Relaxed structures from a DFT study of Cl substituting for Mo at the (103)[010] symmetric tilt grain boundary in C11b MoSi2

They can include metastable forms and reference structures, such as a clean host or a free molecule. Learned potentials proposed many of the starting structures, and made any amorphous part.

A slab (1 Cl, 59 Mo and 120 Si atoms), relaxed in r2SCAN with the first 15 atoms held:
180
Lattice="8.0044 6.1925 0 -8.0044 6.1925 0 0 0 35.27" pbc="T T F"
Si -2.403 2.334 18.648
Si 0.799 2.334 18.648
Mo -4.004 4.343 18.646
Mo -0.802 4.343 18.646
Mo 2.4 4.343 18.646
Mo 5.601 4.343 18.646
Si -5.604 6.364 18.648
Si -2.403 6.364 18.648
Si 0.799 6.364 18.648
Si 4 6.364 18.648
Si 7.202 6.364 18.648
Si -4.004 8.526 18.648
Si -0.802 8.526 18.648
Si 2.4 8.526 18.648
Mo 0.799 10.535 18.646
Si -2.401 3.867 6.497
Si 0.801 3.867 6.497
Si 4.003 3.867 6.497
Si -0.8 10.059 6.497
Si 2.402 10.059 6.497
Mo -0.797 1.834 6.613
Si -7.204 6.068 6.578
Si -4.002 6.068 6.578
Si -0.801 6.068 6.578
Si 2.401 6.068 6.578
Si 5.603 6.068 6.578
Mo -5.599 8.027 6.613
Mo -2.398 8.027 6.613
Mo 0.804 8.027 6.613
Mo 4.006 8.027 6.613
Si -2.4 2.271 8.514
Si 0.802 2.271 8.514
Mo -4.003 4.355 8.53
Mo -0.802 4.355 8.53
Mo 2.4 4.355 8.53
Mo 5.602 4.355 8.53
Si -5.603 6.413 8.541
Si -2.401 6.412 8.541
Si 0.801 6.412 8.541
Si 4.003 6.412 8.541
Si 7.204 6.412 8.541
Si -4.001 8.463 8.514
Si -0.799 8.463 8.514
Si 2.402 8.463 8.514
Mo 0.799 10.548 8.529
Si -5.603 4.767 10.541
Si -2.401 4.767 10.541
Si 0.8 4.767 10.541
Si 4.002 4.768 10.541
Si -0.801 10.96 10.541
Mo 0.8 0.631 10.582
Si -0.801 2.688 10.564
Si 2.401 2.689 10.564
Mo -4.003 6.823 10.582
Mo -0.801 6.823 10.582
Mo 2.401 6.823 10.582
Mo 5.603 6.823 10.582
Si -2.402 8.881 10.564
Si 0.8 8.881 10.564
Si 4.002 8.881 10.564
Si -0.801 1.047 12.569
Mo -2.402 3.104 12.588
Mo 0.8 3.104 12.588
Mo 4.002 3.104 12.588
Si -4.003 5.16 12.593
Si -0.801 5.16 12.593
Si 2.401 5.16 12.593
Si 5.603 5.16 12.593
Si -5.603 7.24 12.569
Si -2.401 7.24 12.569
Si 0.8 7.24 12.569
Si 4.002 7.24 12.569
Mo -0.801 9.296 12.588
Mo 2.401 9.296 12.588
Si 0.8 11.353 12.593
Si 0.8 1.442 14.616
Si -4.003 3.527 14.589
Si -0.801 3.527 14.589
Si 2.401 3.527 14.589
Mo -5.604 5.584 14.612
Mo -2.402 5.584 14.613
Mo 0.8 5.584 14.613
Mo 4.002 5.584 14.613
Mo 7.203 5.584 14.613
Si -4.003 7.634 14.616
Si -0.801 7.634 14.616
Si 2.401 7.634 14.616
Si 5.603 7.634 14.616
Si -2.402 9.719 14.589
Si 0.8 9.719 14.589
Mo -0.801 1.863 16.63
Mo 2.401 1.863 16.628
Si -2.402 3.918 16.625
Si 0.8 3.919 16.626
Si 4.001 3.919 16.626
Si -7.204 5.997 16.627
Si -4.003 5.997 16.627
Si -0.801 5.997 16.627
Si 2.401 5.997 16.627
Si 5.602 5.997 16.628
Mo -2.402 8.055 16.632
Mo 0.801 8.055 16.628
Mo 4.002 8.056 16.63
Si -0.801 10.111 16.626
Si 2.4 10.111 16.625
Mo -0.805 1.863 20.662
Mo 2.398 1.864 20.658
Si -2.404 3.92 20.667
Si 0.798 3.921 20.668
Si 4 3.92 20.669
Si -7.209 5.996 20.669
Si -4.006 5.997 20.667
Si -0.801 5.998 20.668
Si 2.402 5.997 20.671
Si 5.6 5.997 20.67
Mo -2.404 8.057 20.667
Mo 0.797 8.055 20.661
Mo 4 8.054 20.663
Si -0.803 10.111 20.669
Si 2.398 10.111 20.669
Si 0.797 1.44 22.677
Si -4.006 3.521 22.705
Si -0.806 3.522 22.7
Si 2.402 3.527 22.702
Mo -5.609 5.584 22.679
Mo -2.403 5.586 22.681
Mo 0.802 5.588 22.686
Mo 4.003 5.584 22.69
Mo 7.196 5.582 22.687
Si -4.005 7.634 22.677
Si -0.801 7.635 22.684
Si 2.401 7.633 22.684
Si 5.598 7.632 22.686
Si -2.404 9.722 22.701
Si 0.795 9.718 22.708
Si -0.8 1.046 24.735
Mo -2.403 3.095 24.697
Mo 0.795 3.115 24.672
Mo 4.005 3.114 24.696
Si -4.006 5.168 24.693
Si -0.803 5.171 24.692
Si 2.415 5.159 24.721
Si 5.607 5.163 24.725
Si -5.613 7.248 24.712
Si 0.81 7.245 24.734
Si -2.407 7.257 24.726
Mo -0.811 9.307 24.706
Mo 2.397 9.295 24.687
Si 0.779 11.35 24.721
Si 4.007 7.233 24.758
Mo 0.792 0.644 26.711
Si -0.782 2.73 26.701
Si 2.382 2.68 26.716
Si -5.609 4.766 26.732
Si -2.413 4.771 26.747
Si 0.798 4.771 26.727
Mo -4 6.838 26.706
Mo -0.801 6.846 26.723
Si 0.789 8.906 26.719
Si 3.989 8.903 26.721
Si 4.046 4.677 26.794
Mo 2.418 6.837 26.789
Mo 5.596 6.816 26.828
Si -2.404 8.85 26.765
Si -0.872 10.933 26.857
Si -2.363 2.441 28.646
Mo -4.01 4.322 28.632
Mo 2.355 4.287 28.633
Mo -0.801 4.374 28.624
Si 0.668 2.336 28.727
Si 4.03 6.117 28.728
Si 2.404 8.609 28.668
Mo 0.807 10.541 28.662
Si -5.604 6.325 28.772
Si 0.778 6.368 28.779
Si 7.339 6.405 28.803
Si -2.417 6.466 28.772
Si -4.218 8.402 28.772
Si -0.624 8.455 28.772
Cl 4.226 6.566 30.801

A slab (1 Cl, 59 Mo and 120 Si atoms), relaxed in r2SCAN with the first 15 atoms held:
180
Lattice="8.0044 6.1925 0 -8.0044 6.1925 0 0 0 35.27" pbc="T T F"
Si -2.403 2.334 18.648
Si 0.799 2.334 18.648
Mo -4.004 4.343 18.646
Mo -0.802 4.343 18.646
Mo 2.4 4.343 18.646
Mo 5.601 4.343 18.646
Si -5.604 6.364 18.648
Si -2.403 6.364 18.648
Si 0.799 6.364 18.648
Si 4 6.364 18.648
Si 7.202 6.364 18.648
Si -4.004 8.526 18.648
Si -0.802 8.526 18.648
Si 2.4 8.526 18.648
Mo 0.799 10.535 18.646
Si -2.402 3.867 6.497
Si 0.8 3.867 6.497
Si 4.002 3.867 6.497
Si -0.801 10.06 6.497
Si 2.401 10.059 6.497
Mo -0.798 1.835 6.613
Si -7.205 6.068 6.579
Si -4.004 6.068 6.579
Si -0.802 6.068 6.579
Si 2.4 6.068 6.579
Si 5.602 6.068 6.579
Mo -5.601 8.027 6.613
Mo -2.399 8.027 6.613
Mo 0.803 8.027 6.613
Mo 4.005 8.027 6.613
Si -2.401 2.271 8.514
Si 0.8 2.271 8.514
Mo -4.005 4.356 8.53
Mo -0.803 4.356 8.53
Mo 2.399 4.356 8.53
Mo 5.601 4.356 8.53
Si -5.604 6.413 8.541
Si -2.402 6.413 8.541
Si 0.8 6.413 8.541
Si 4.001 6.413 8.541
Si 7.203 6.413 8.541
Si -4.002 8.463 8.514
Si -0.801 8.463 8.514
Si 2.401 8.463 8.514
Mo 0.798 10.548 8.53
Si -5.604 4.768 10.541
Si -2.403 4.768 10.541
Si 0.799 4.768 10.541
Si 4.001 4.768 10.541
Si -0.802 10.96 10.541
Mo 0.799 0.631 10.582
Si -0.802 2.689 10.564
Si 2.4 2.689 10.564
Mo -4.004 6.824 10.582
Mo -0.802 6.824 10.582
Mo 2.4 6.824 10.582
Mo 5.601 6.824 10.582
Si -2.403 8.881 10.564
Si 0.799 8.881 10.564
Si 4.001 8.881 10.564
Si -0.802 1.048 12.57
Mo -2.403 3.104 12.588
Mo 0.799 3.104 12.588
Mo 4.001 3.104 12.588
Si -4.004 5.161 12.593
Si -0.802 5.16 12.593
Si 2.4 5.16 12.593
Si 5.601 5.161 12.594
Si -5.605 7.24 12.57
Si -2.403 7.24 12.57
Si 0.799 7.24 12.57
Si 4.001 7.24 12.57
Mo -0.802 9.297 12.588
Mo 2.4 9.297 12.588
Si 0.799 11.353 12.593
Si 0.798 1.442 14.616
Si -4.004 3.527 14.59
Si -0.802 3.527 14.59
Si 2.4 3.527 14.59
Mo -5.605 5.584 14.613
Mo -2.403 5.584 14.613
Mo 0.799 5.584 14.612
Mo 4 5.584 14.613
Mo 7.202 5.584 14.613
Si -4.004 7.635 14.616
Si -0.802 7.635 14.616
Si 2.4 7.635 14.616
Si 5.601 7.635 14.616
Si -2.403 9.72 14.59
Si 0.799 9.72 14.59
Mo -0.803 1.863 16.63
Mo 2.399 1.863 16.629
Si -2.403 3.919 16.626
Si 0.799 3.919 16.626
Si 4 3.919 16.627
Si -7.206 5.997 16.628
Si -4.004 5.997 16.628
Si -0.802 5.997 16.628
Si 2.399 5.997 16.628
Si 5.602 5.997 16.628
Mo -2.403 8.055 16.632
Mo 0.799 8.055 16.628
Mo 4 8.056 16.63
Si -0.802 10.112 16.627
Si 2.399 10.111 16.626
Mo -0.802 1.862 20.66
Mo 2.401 1.863 20.66
Si -2.405 3.921 20.667
Si 0.8 3.92 20.667
Si 4.002 3.919 20.669
Si -7.208 5.996 20.671
Si -4.007 5.997 20.669
Si -0.802 5.998 20.668
Si 2.403 5.997 20.669
Si 5.603 5.997 20.669
Mo -2.404 8.056 20.666
Mo 0.798 8.056 20.659
Mo 4.002 8.056 20.661
Si -0.802 10.111 20.671
Si 2.399 10.112 20.67
Si 0.8 1.438 22.68
Si -4.004 3.521 22.707
Si -0.806 3.524 22.697
Si 2.407 3.528 22.702
Mo -5.605 5.586 22.685
Mo -2.408 5.588 22.682
Mo 0.801 5.586 22.673
Mo 4.008 5.583 22.684
Mo 7.201 5.583 22.686
Si -4.004 7.638 22.684
Si -0.807 7.637 22.682
Si 2.403 7.634 22.679
Si 5.604 7.633 22.684
Si -2.399 9.724 22.706
Si 0.795 9.722 22.709
Si -0.8 1.04 24.739
Mo -2.402 3.097 24.694
Mo 0.802 3.109 24.675
Mo 4.006 3.117 24.713
Si -4.003 5.168 24.706
Si -0.808 5.168 24.681
Si 2.427 5.163 24.711
Si 5.598 5.165 24.734
Si -5.603 7.24 24.727
Si 4.013 7.239 24.736
Si -2.415 7.253 24.741
Si 0.804 7.254 24.703
Mo -0.814 9.308 24.71
Mo 2.399 9.305 24.684
Si 0.784 11.347 24.73
Mo 0.809 0.638 26.719
Si -0.772 2.713 26.708
Si 2.378 2.759 26.662
Si -2.406 4.77 26.749
Si 0.781 4.784 26.692
Mo -0.797 6.823 26.68
Mo 2.4 6.827 26.698
Si 0.794 8.854 26.745
Si 3.983 8.911 26.72
Si -5.609 4.747 26.75
Mo -3.999 6.848 26.756
Mo 5.614 6.832 26.793
Si -2.412 8.867 26.76
Si -0.846 10.935 26.846
Si 4.075 4.747 26.89
Si -2.375 2.404 28.626
Mo -3.993 4.338 28.642
Mo -0.776 4.344 28.621
Mo 2.363 4.377 28.692
Si 0.779 6.367 28.718
Si -0.853 8.459 28.736
Si 2.481 8.526 28.731
Mo 0.795 10.448 28.68
Si 0.685 2.328 28.756
Si 7.383 6.346 28.812
Si -2.332 6.45 28.78
Si 3.834 6.46 28.773
Si -4.71 8.248 28.795
Si -5.723 6.195 28.864
Cl 3.871 3.275 30.519

A slab (1 Cl, 59 Mo and 120 Si atoms), relaxed in r2SCAN with the first 15 atoms held:
180
Lattice="8.0044 6.1925 0 -8.0044 6.1925 0 0 0 35.27" pbc="T T F"
Si -2.403 2.334 18.648
Si 0.799 2.334 18.648
Mo -4.004 4.343 18.646
Mo -0.802 4.343 18.646
Mo 2.4 4.343 18.646
Mo 5.601 4.343 18.646
Si -5.604 6.364 18.648
Si -2.403 6.364 18.648
Si 0.799 6.364 18.648
Si 4 6.364 18.648
Si 7.202 6.364 18.648
Si -4.004 8.526 18.648
Si -0.802 8.526 18.648
Si 2.4 8.526 18.648
Mo 0.799 10.535 18.646
Si -2.4 3.868 6.497
Si 0.802 3.868 6.497
Si 4.004 3.868 6.497
Si -0.799 10.06 6.497
Si 2.403 10.06 6.497
Mo -0.796 1.835 6.613
Si -7.203 6.069 6.578
Si -4.001 6.069 6.578
Si -0.8 6.069 6.578
Si 2.402 6.069 6.578
Si 5.604 6.069 6.579
Mo -5.598 8.028 6.613
Mo -2.397 8.028 6.613
Mo 0.805 8.028 6.613
Mo 4.007 8.028 6.613
Si -2.399 2.272 8.514
Si 0.803 2.272 8.514
Mo -4.002 4.356 8.529
Mo -0.801 4.356 8.529
Mo 2.401 4.356 8.529
Mo 5.603 4.356 8.529
Si -5.602 6.414 8.541
Si -2.4 6.413 8.541
Si 0.802 6.414 8.541
Si 4.004 6.414 8.541
Si 7.205 6.414 8.541
Si -4 8.464 8.514
Si -0.798 8.464 8.514
Si 2.404 8.464 8.514
Mo 0.8 10.549 8.529
Si -5.602 4.768 10.541
Si -2.4 4.768 10.541
Si 0.801 4.768 10.541
Si 4.003 4.768 10.541
Si -0.799 10.961 10.541
Mo 0.801 0.632 10.582
Si -0.8 2.689 10.564
Si 2.402 2.689 10.564
Mo -4.001 6.824 10.582
Mo -0.8 6.824 10.582
Mo 2.402 6.824 10.582
Mo 5.604 6.824 10.582
Si -2.401 8.882 10.564
Si 0.801 8.882 10.564
Si 4.003 8.882 10.564
Si -0.799 1.048 12.57
Mo -2.401 3.105 12.588
Mo 0.801 3.105 12.587
Mo 4.003 3.105 12.588
Si -4.002 5.161 12.594
Si -0.8 5.161 12.593
Si 2.402 5.161 12.593
Si 5.604 5.161 12.594
Si -5.602 7.241 12.57
Si -2.4 7.241 12.57
Si 0.801 7.241 12.57
Si 4.003 7.24 12.57
Mo -0.8 9.297 12.588
Mo 2.402 9.297 12.587
Si 0.801 11.354 12.593
Si 0.801 1.443 14.616
Si -4.002 3.528 14.59
Si -0.8 3.528 14.59
Si 2.402 3.528 14.59
Mo -5.603 5.584 14.612
Mo -2.401 5.584 14.613
Mo 0.801 5.584 14.612
Mo 4.003 5.584 14.612
Mo 7.204 5.584 14.612
Si -4.002 7.635 14.616
Si -0.8 7.635 14.616
Si 2.402 7.635 14.616
Si 5.604 7.635 14.616
Si -2.401 9.72 14.59
Si 0.801 9.72 14.59
Mo -0.799 1.863 16.629
Mo 2.403 1.863 16.628
Si -2.401 3.919 16.627
Si 0.801 3.92 16.627
Si 4.002 3.92 16.627
Si -7.204 5.997 16.628
Si -4.002 5.997 16.628
Si -0.799 5.997 16.628
Si 2.401 5.997 16.628
Si 5.604 5.997 16.628
Mo -2.399 8.055 16.632
Mo 0.803 8.056 16.627
Mo 4.004 8.056 16.63
Si -0.8 10.112 16.627
Si 2.401 10.112 16.627
Mo -0.806 1.862 20.659
Mo 2.397 1.863 20.659
Si -2.407 3.922 20.668
Si 0.799 3.92 20.669
Si 4 3.919 20.671
Si -7.209 5.996 20.673
Si -4.008 5.998 20.671
Si -0.804 5.997 20.67
Si 2.401 5.996 20.669
Si 5.6 5.997 20.669
Mo -2.408 8.057 20.666
Mo 0.794 8.057 20.656
Mo 3.998 8.055 20.659
Si -0.804 10.111 20.672
Si 2.397 10.113 20.671
Si 0.799 1.439 22.683
Si -4.007 3.526 22.705
Si -0.806 3.527 22.697
Si 2.406 3.527 22.708
Mo -5.606 5.589 22.686
Mo -2.411 5.59 22.68
Mo 0.8 5.587 22.672
Mo 4.005 5.582 22.683
Mo 7.197 5.584 22.683
Si -4.005 7.639 22.689
Si -0.808 7.636 22.685
Si 2.4 7.636 22.679
Si 5.6 7.635 22.683
Si -2.404 9.723 22.707
Si 0.791 9.721 22.71
Si -0.811 1.044 24.732
Mo -2.406 3.107 24.689
Mo 0.799 3.11 24.673
Mo 4.006 3.109 24.717
Si -4.005 5.177 24.71
Si -0.805 5.173 24.684
Si 2.425 5.163 24.717
Si 5.596 5.165 24.735
Si -5.603 7.245 24.736
Si 4.007 7.238 24.733
Si -2.415 7.254 24.75
Si 0.808 7.256 24.703
Mo -0.812 9.309 24.704
Mo 2.399 9.312 24.68
Si 0.774 11.35 24.728
Mo 0.799 0.641 26.714
Si -0.783 2.711 26.706
Si 2.38 2.733 26.698
Si -5.616 4.756 26.744
Si -2.404 4.775 26.743
Si 0.791 4.778 26.698
Mo -0.788 6.824 26.667
Mo 2.405 6.851 26.7
Si 0.776 8.873 26.743
Si 3.99 8.914 26.708
Mo 5.606 6.84 26.77
Mo -3.998 6.851 26.806
Si -2.398 8.859 26.784
Si 4.1 4.718 26.902
Si -0.896 10.907 26.872
Si -2.4 2.382 28.631
Mo -3.996 4.332 28.642
Mo -0.791 4.317 28.636
Mo 2.289 4.372 28.623
Si 0.76 2.326 28.73
Si 0.781 6.367 28.75
Si 2.483 8.552 28.679
Mo 0.804 10.495 28.672
Si -5.71 6.298 28.779
Si 7.322 6.348 28.77
Si -2.265 6.42 28.755
Si 3.857 6.367 28.768
Si -0.624 8.317 28.868
Si -4.573 8.376 29.015
Cl -3.789 8.418 30.98

A slab (60 Mo and 120 Si atoms), relaxed in r2SCAN with the first 15 atoms held:
180
Lattice="8.0044 6.1925 0 -8.0044 6.1925 0 0 0 35.27" pbc="T T F"
Si -2.403 2.334 18.648
Si 0.799 2.334 18.648
Mo -4.004 4.343 18.646
Mo -0.802 4.343 18.646
Mo 2.4 4.343 18.646
Mo 5.601 4.343 18.646
Si -5.604 6.364 18.648
Si -2.403 6.364 18.648
Si 0.799 6.364 18.648
Si 4 6.364 18.648
Si 7.202 6.364 18.648
Si -4.004 8.526 18.648
Si -0.802 8.526 18.648
Si 2.4 8.526 18.648
Mo 0.799 10.535 18.646
Si -2.388 3.865 6.497
Si 0.814 3.865 6.497
Si 4.015 3.865 6.497
Si -0.787 10.057 6.497
Si 2.415 10.058 6.497
Mo -0.784 1.833 6.613
Si -7.192 6.067 6.578
Si -3.99 6.066 6.578
Si -0.788 6.066 6.578
Si 2.414 6.066 6.578
Si 5.615 6.066 6.578
Mo -5.587 8.025 6.613
Mo -2.385 8.025 6.613
Mo 0.817 8.025 6.613
Mo 4.019 8.025 6.613
Si -2.388 2.269 8.514
Si 0.814 2.269 8.514
Mo -3.991 4.354 8.529
Mo -0.789 4.354 8.529
Mo 2.413 4.354 8.529
Mo 5.615 4.354 8.529
Si -5.59 6.411 8.541
Si -2.388 6.411 8.541
Si 0.813 6.411 8.541
Si 4.015 6.411 8.541
Si 7.217 6.411 8.541
Si -3.989 8.462 8.514
Si -0.787 8.462 8.514
Si 2.415 8.462 8.514
Mo 0.812 10.546 8.529
Si -5.591 4.766 10.541
Si -2.389 4.766 10.541
Si 0.813 4.766 10.541
Si 4.015 4.766 10.541
Si -0.788 10.959 10.541
Mo 0.813 0.63 10.582
Si -0.788 2.687 10.564
Si 2.413 2.687 10.564
Mo -3.99 6.822 10.582
Mo -0.788 6.822 10.582
Mo 2.414 6.822 10.582
Mo 5.615 6.822 10.582
Si -2.389 8.88 10.564
Si 0.813 8.88 10.564
Si 4.014 8.88 10.564
Si -0.788 1.046 12.569
Mo -2.39 3.103 12.587
Mo 0.812 3.103 12.587
Si -3.99 5.159 12.593
Si -0.789 5.159 12.593
Si 2.413 5.159 12.593
Si 5.615 5.159 12.593
Si -5.591 7.239 12.569
Si -2.389 7.239 12.569
Si 0.813 7.239 12.569
Si 4.015 7.239 12.569
Mo -3.99 9.295 12.587
Mo -0.789 9.295 12.587
Mo 2.413 9.295 12.587
Si 0.812 11.352 12.593
Si 0.811 1.441 14.616
Si -3.99 3.526 14.589
Si -0.789 3.526 14.589
Si 2.413 3.526 14.589
Mo -5.592 5.583 14.612
Mo -2.39 5.583 14.612
Mo 0.812 5.583 14.612
Mo 4.014 5.583 14.612
Mo 7.215 5.583 14.612
Si -3.991 7.634 14.616
Si -0.789 7.634 14.616
Si 2.412 7.634 14.616
Si 5.614 7.634 14.616
Si -2.389 9.719 14.589
Si 0.812 9.719 14.589
Mo -0.781 1.862 16.629
Si -2.392 3.918 16.626
Si 0.81 3.918 16.626
Si 4.012 3.918 16.626
Si -7.194 5.996 16.628
Si -3.992 5.996 16.627
Si -0.79 5.996 16.627
Si 2.412 5.996 16.627
Si 5.613 5.996 16.627
Mo -5.584 8.055 16.629
Mo -2.382 8.055 16.629
Mo 0.82 8.055 16.629
Mo 4.022 8.055 16.629
Si -0.791 10.111 16.626
Si 2.411 10.111 16.626
Mo -0.822 1.863 20.662
Mo 2.38 1.863 20.662
Si -2.413 3.92 20.669
Si 0.789 3.92 20.669
Si 3.99 3.92 20.669
Si -7.216 5.998 20.669
Si -4.014 5.998 20.669
Si -0.813 5.998 20.669
Si 2.389 5.998 20.669
Si 5.591 5.998 20.669
Mo -2.423 8.055 20.662
Mo 0.779 8.055 20.662
Mo 3.98 8.055 20.662
Si -0.812 10.113 20.669
Si 2.389 10.113 20.669
Si 0.788 1.443 22.682
Si -4.015 3.525 22.705
Si -0.813 3.525 22.705
Si 2.389 3.525 22.705
Mo -5.616 5.585 22.684
Mo -2.414 5.585 22.684
Mo 0.788 5.585 22.684
Mo 3.99 5.585 22.684
Mo 7.191 5.585 22.684
Si -4.015 7.635 22.682
Si -0.813 7.635 22.682
Si 2.389 7.635 22.682
Si 5.591 7.635 22.682
Si -2.414 9.718 22.705
Si 0.788 9.718 22.705
Si -0.813 1.055 24.732
Mo -2.414 3.111 24.691
Mo 0.788 3.111 24.691
Mo 3.99 3.111 24.691
Si -4.015 5.169 24.706
Si -0.813 5.169 24.706
Si 2.389 5.169 24.706
Si 5.591 5.169 24.706
Si -5.616 7.248 24.732
Si -2.414 7.248 24.732
Si 0.788 7.248 24.732
Si 3.99 7.248 24.732
Mo -0.813 9.303 24.691
Mo 2.389 9.303 24.691
Si 0.788 11.362 24.706
Mo 0.788 0.643 26.742
Si -0.811 2.701 26.733
Si 2.389 2.701 26.733
Mo -4.015 6.835 26.742
Mo -0.814 6.835 26.742
Mo 2.388 6.835 26.742
Mo 5.59 6.835 26.743
Si -2.412 8.893 26.732
Si 0.789 8.893 26.733
Si 3.991 8.893 26.732
Si -5.614 4.751 26.759
Si -2.412 4.751 26.759
Si 0.79 4.751 26.759
Si 3.992 4.751 26.759
Si -0.811 10.943 26.759
Si -2.413 2.356 28.693
Si 0.789 2.354 28.696
Mo -4.01 4.315 28.66
Mo -0.808 4.315 28.66
Mo 2.393 4.315 28.66
Si -4.013 8.549 28.693
Si -0.813 8.548 28.694
Si 2.39 8.547 28.695
Mo -2.409 10.508 28.66
Mo 0.793 10.507 28.66
Si -5.616 6.347 28.776
Si -2.412 6.347 28.776
Si 0.79 6.347 28.776
Si 3.991 6.347 28.776
Si 7.195 6.347 28.776
